Relaxed point defects in HfTi2N3 (C2/m)

Each is one defect in a periodic cell, named by the atoms that it adds and removes. Nearby atoms may have rearranged, and its site needn't be the most stable one. Unless it was free, the lattice is the bulk crystal's, which may come from another functional.

One interstitial H atom (HHf8N24Ti16), relaxed in r2SCAN with the lattice free:
49
Lattice="-6.2642 4.6261 -5.026 -1.8129 0.0008 -10.0229 -6.258 -4.6182 -5.0264" pbc="T T T"
N -13.423 0.004 -18.829
N -11.679 -0.004 -16.354
Hf -10.727 -1.534 -15.08
Hf -10.747 1.541 -15.095
Ti -8.088 -0.009 -15.004
N -7.162 -1.528 -13.773
N -9.829 0.013 -13.803
N -7.183 1.53 -13.791
Ti -6.294 -3.152 -12.57
Ti -8.953 -1.478 -12.591
Ti -11.554 0.002 -12.594
Ti -6.252 0.009 -12.569
Ti -8.965 1.497 -12.583
Ti -6.291 3.144 -12.585
N -8.05 3.089 -11.449
N -8.03 -3.108 -11.33
N -10.706 -1.507 -11.348
N -5.356 -1.512 -11.34
N -8.074 0.019 -11.34
N -10.702 1.534 -11.341
N -5.373 1.526 -11.322
Hf -7.16 -1.534 -10.057
Hf -7.165 1.564 -10.053
Ti -9.854 -0.003 -9.989
Ti -4.508 0.001 -9.975
H -8.02 3.152 -9.37
N -6.27 -3.103 -8.776
N -8.949 -1.528 -8.772
N -3.594 -1.534 -8.771
N -6.255 0.012 -8.786
N -3.586 1.526 -8.762
N -9.005 1.44 -8.745
N -6.143 3.082 -8.707
Ti -8.05 -3.117 -7.559
Ti -5.367 -1.472 -7.561
Ti -7.985 -0.004 -7.575
Ti -2.638 -0.011 -7.573
Ti -5.363 1.47 -7.56
Ti -8.05 3.156 -7.597
N -7.123 -1.523 -6.336
N -4.485 -0.004 -6.32
N -7.136 1.529 -6.338
Hf -6.239 -3.078 -5.058
Hf -3.579 1.551 -5.067
Hf -6.261 3.086 -5.067
Hf -3.56 -1.529 -5.039
Ti -0.947 -0.038 -4.945
N -2.749 0.113 -3.705
N -0.912 0.004 -1.316
